Relaxed structures: R3m InSe(0001) on I41/amd CaCrO4(110)

7 cells of InSe(0001) on 3 of CaCrO4(110), with [5-4-10] along [1-10]; the film is strained by +1.8% and −4.1% in the plane and +0.8% along its normal. The learned potential PET-MAD placed the film on the substrate, for up to three pairs of terminations. DFT then relaxed up to 6 Å on each side of the interface, with the rest of the substrate held and the rest of the film rigid, and the same atoms of each slab alone.

The interface (24 Ca, 24 Cr, 42 In, 96 O and 42 Se atoms), relaxed in r2SCAN+rVV10:
228
Lattice="-8.7021 5.3339 0 -0.553 -10.6678 0 0 0 60.48" pbc="T T F"
O -1.772 -9.353 7.842
O -2.043 -6.659 7.832
O -4.488 -4.019 7.842
O -4.759 -1.325 7.832
O -7.205 1.315 7.842
O -7.476 4.009 7.832
Cr -1.913 -8.004 8.733
Cr -4.629 -2.67 8.733
Cr -7.346 2.664 8.733
Ca -6.267 -5.335 8.909
Ca -0.281 -5.335 8.909
Ca -2.997 -0.001 8.909
O -3.272 -8.317 9.645
O -5.988 -2.983 9.645
O -8.705 2.351 9.645
O -0.566 -7.688 9.659
O -3.282 -2.354 9.659
O -5.999 2.98 9.659
O -4.588 -5.687 10.438
O -7.947 -4.978 10.429
O -1.961 -4.978 10.429
O -7.304 -0.353 10.438
O -1.318 -0.353 10.438
O -4.677 0.356 10.429
Cr -3.271 -5.334 11.347
Ca -7.622 -2.667 11.308
Ca -1.636 -2.667 11.308
Cr -5.987 0 11.347
Cr -0.001 0 11.347
Ca -4.352 2.667 11.308
O -0.802 -9.339 12.265
O -3.015 -6.664 12.26
O -3.518 -4.006 12.265
O -5.731 -1.331 12.26
O -6.235 1.328 12.265
O -8.447 4.003 12.26
O -6 -6.662 12.953
O -6.525 -4.008 12.95
O -0.539 -4.008 12.95
O -8.716 -1.328 12.953
O -2.73 -1.328 12.953
O -3.255 1.326 12.95
Ca -1.911 -8.001 13.874
Cr -6.262 -5.334 13.874
Cr -0.276 -5.334 13.874
Ca -4.628 -2.667 13.874
Cr -2.993 0 13.874
Ca -7.344 2.667 13.874
O -7.579 -5.711 14.8
O -1.593 -5.711 14.8
O -4.945 -4.957 14.8
O -4.31 -0.377 14.8
O -7.662 0.377 14.8
O -1.676 0.377 14.8
O -3.587 -7.624 15.499
O -8.937 -3.044 15.499
O -2.952 -3.044 15.499
O -6.303 -2.29 15.499
O -0.318 -2.29 15.499
O -5.668 2.29 15.499
Ca -3.269 -5.334 16.425
Cr -7.621 -2.667 16.425
Cr -1.635 -2.667 16.425
Ca -5.986 0 16.425
Ca 0 0 16.425
Cr -4.351 2.667 16.425
O -5.166 -6.656 17.351
O -7.359 -4.011 17.351
O -1.373 -4.011 17.351
O -7.882 -1.322 17.351
O -1.897 -1.322 17.351
O -4.089 1.322 17.351
O -1.649 -9.345 18.051
O -2.173 -6.656 18.051
O -4.366 -4.012 18.051
O -4.89 -1.322 18.051
O -7.082 1.322 18.051
O -7.606 4.011 18.051
Cr -1.911 -8.001 18.977
Ca -6.262 -5.334 18.977
Ca -0.276 -5.334 18.977
Cr -4.628 -2.667 18.977
Ca -2.993 0 18.977
Cr -7.344 2.667 18.977
O -3.228 -8.378 19.903
O -0.594 -7.624 19.903
O -5.945 -3.044 19.903
O -3.311 -2.29 19.903
O -8.661 2.29 19.903
O -6.027 3.044 19.903
O -4.586 -5.711 20.603
O -7.938 -4.957 20.603
O -1.952 -4.957 20.603
O -7.303 -0.377 20.603
O -1.317 -0.377 20.603
O -4.669 0.377 20.603
Cr -3.269 -5.334 21.529
Ca -7.621 -2.667 21.529
Ca -1.635 -2.667 21.529
Cr -5.986 0 21.529
Cr 0 0 21.529
Ca -4.351 2.667 21.529
O -3.007 -6.663 22.449
O -3.526 -4.003 22.448
O -5.723 -1.328 22.449
O -6.248 1.328 22.449
O -8.446 4.002 22.447
O -0.815 -9.339 22.45
O -6.004 -6.663 23.115
O -6.517 -4.007 23.115
O -0.52 -4.011 23.14
O -2.752 -1.326 23.144
O -8.714 -1.336 23.165
O -3.257 1.334 23.163
Cr -6.262 -5.335 24.03
Ca -1.913 -8.002 24.097
Cr -0.282 -5.336 24.071
Ca -4.619 -2.663 24.078
Cr -2.991 0.001 24.072
Ca -7.354 2.662 24.074
O -7.58 -5.706 24.936
O -4.947 -4.965 24.942
O -1.615 -5.691 24.961
O -4.285 -0.358 25.014
O -7.692 0.361 25.014
O -1.66 0.354 24.964
O -6.297 -2.281 25.657
O -5.681 2.294 25.662
O -3.529 -7.695 25.785
O -8.999 -2.987 25.779
O -2.99 -2.997 25.761
O -0.285 -2.342 25.75
Ca -3.281 -5.318 26.499
Ca -5.991 0 26.55
Ca -8.689 5.313 26.491
Cr -4.94 -7.968 26.624
Cr -7.588 -2.703 26.618
Cr -1.633 -2.672 26.67
O -5.154 -6.56 27.406
O -7.357 -4.111 27.391
O -1.48 -4.018 27.57
O -7.695 -1.444 27.643
O -1.777 -1.33 27.577
O -4.299 1.437 27.648
Se -1.285 -6.225 30.238
Se -3.683 -3.175 30.239
Se -6.059 -0.116 30.248
Se -2.174 0.665 30.248
Se -8.457 2.94 30.241
Se -5.154 -6.97 30.351
Se -7.576 -3.928 30.35
In -1.926 -1.636 31.508
In -8.238 0.636 31.517
In -1.035 -8.481 31.59
In -7.316 -6.221 31.607
In -3.399 -5.439 31.582
In -5.811 -2.401 31.564
In -4.323 1.396 31.562
In -5.816 -2.399 34.348
In -1.931 -1.642 34.322
In -8.226 0.643 34.328
In -4.338 1.4 34.344
In -1.012 -8.496 34.358
In -7.305 -6.216 34.366
In -3.41 -5.447 34.355
Se -5.148 -6.975 35.636
Se -1.261 -6.213 35.636
Se -7.556 -3.927 35.636
Se -3.668 -3.165 35.636
Se -6.075 -0.117 35.636
Se -2.188 0.645 35.636
Se -8.483 2.931 35.636
Se -3.043 -7.74 38.765
Se -5.45 -4.693 38.765
Se -1.563 -3.931 38.765
Se -7.858 -1.645 38.765
Se -3.97 -0.883 38.765
Se -0.083 -0.121 38.765
Se -6.378 2.165 38.765
In -5.194 -6.978 40.058
In -1.306 -6.216 40.058
In -7.601 -3.93 40.058
In -3.714 -3.168 40.058
In -6.121 -0.12 40.058
In -2.233 0.642 40.058
In -8.528 2.928 40.058
In -5.197 -6.974 42.844
In -1.31 -6.212 42.844
In -7.605 -3.926 42.844
In -3.717 -3.164 42.844
In -6.124 -0.116 42.844
In -2.237 0.646 42.844
In -8.532 2.932 42.844
Se -3.05 -7.737 44.136
Se -5.457 -4.689 44.136
Se -1.57 -3.927 44.136
Se -7.865 -1.641 44.136
Se -3.977 -0.879 44.136
Se -0.09 -0.117 44.136
Se -6.385 2.169 44.136
Se -0.945 -8.502 47.265
Se -7.24 -6.216 47.265
Se -3.352 -5.455 47.265
Se -5.759 -2.407 47.265
Se -1.872 -1.645 47.265
Se -8.167 0.641 47.265
Se -4.279 1.403 47.265
In -3.095 -7.74 48.557
In -5.503 -4.692 48.557
In -1.615 -3.93 48.557
In -7.91 -1.644 48.557
In -4.022 -0.882 48.557
In -0.135 -0.12 48.557
In -6.43 2.166 48.557
In -3.083 -7.741 51.344
In -5.49 -4.693 51.344
In -1.602 -3.931 51.344
In -7.897 -1.645 51.344
In -4.01 -0.883 51.344
In -0.122 -0.121 51.344
In -6.417 2.165 51.344
Se -0.935 -8.504 52.639
Se -7.23 -6.218 52.639
Se -3.343 -5.456 52.639
Se -5.75 -2.408 52.639
Se -1.862 -1.646 52.639
Se -8.157 0.64 52.639
Se -4.27 1.402 52.639

The strained slab of R3m InSe(0001) alone (42 In and 42 Se atoms), relaxed in r2SCAN+rVV10:
84
Lattice="-8.7021 5.3339 0 -0.553 -10.6678 0 0 0 35.84" pbc="T T F"
Se -5.148 -6.98 6.733
Se -1.258 -6.221 6.732
Se -7.554 -3.933 6.734
Se -3.665 -3.172 6.732
Se -6.074 -0.124 6.731
Se -2.188 0.64 6.732
Se -8.48 2.925 6.733
In -1.003 -8.505 8.027
In -7.297 -6.218 8.028
In -3.407 -5.458 8.027
In -5.815 -2.41 8.027
In -1.93 -1.647 8.028
In -8.223 0.637 8.027
In -4.338 1.402 8.027
In -1.013 -8.503 10.816
In -7.308 -6.215 10.815
In -3.42 -5.455 10.815
In -5.827 -2.407 10.815
In -1.94 -1.645 10.815
In -8.235 0.641 10.815
In -4.348 1.403 10.814
Se -5.156 -6.979 12.106
Se -1.269 -6.217 12.106
Se -7.563 -3.931 12.106
Se -3.676 -3.169 12.106
Se -6.083 -0.121 12.106
Se -2.196 0.641 12.106
Se -8.491 2.927 12.106
Se -3.051 -7.745 15.235
Se -5.458 -4.697 15.235
Se -1.571 -3.935 15.235
Se -7.865 -1.649 15.235
Se -3.978 -0.887 15.235
Se -0.09 -0.125 15.235
Se -6.385 2.161 15.235
In -5.201 -6.982 16.527
In -1.314 -6.22 16.527
In -7.609 -3.934 16.527
In -3.721 -3.172 16.527
In -6.129 -0.124 16.527
In -2.241 0.638 16.527
In -8.536 2.924 16.527
In -5.205 -6.978 19.314
In -1.318 -6.216 19.314
In -7.613 -3.93 19.314
In -3.725 -3.168 19.314
In -6.132 -0.12 19.314
In -2.245 0.642 19.314
In -8.54 2.928 19.314
Se -3.058 -7.741 20.606
Se -5.465 -4.693 20.606
Se -1.578 -3.931 20.606
Se -7.873 -1.645 20.606
Se -3.985 -0.883 20.606
Se -0.098 -0.121 20.606
Se -6.392 2.165 20.606
Se -0.953 -8.507 23.735
Se -7.247 -6.221 23.735
Se -3.36 -5.459 23.735
Se -5.767 -2.411 23.735
Se -1.88 -1.649 23.735
Se -8.175 0.637 23.735
Se -4.287 1.399 23.735
In -3.103 -7.744 25.027
In -5.511 -4.696 25.027
In -1.623 -3.934 25.027
In -7.918 -1.648 25.027
In -4.03 -0.886 25.027
In -0.143 -0.124 25.027
In -6.438 2.162 25.027
In -3.09 -7.745 27.814
In -5.498 -4.697 27.814
In -1.61 -3.935 27.814
In -7.905 -1.649 27.814
In -4.018 -0.887 27.814
In -0.13 -0.125 27.814
In -6.425 2.161 27.814
Se -0.943 -8.508 29.109
Se -7.238 -6.223 29.109
Se -3.35 -5.46 29.109
Se -5.758 -2.413 29.109
Se -1.87 -1.651 29.109
Se -8.165 0.635 29.109
Se -4.277 1.397 29.109
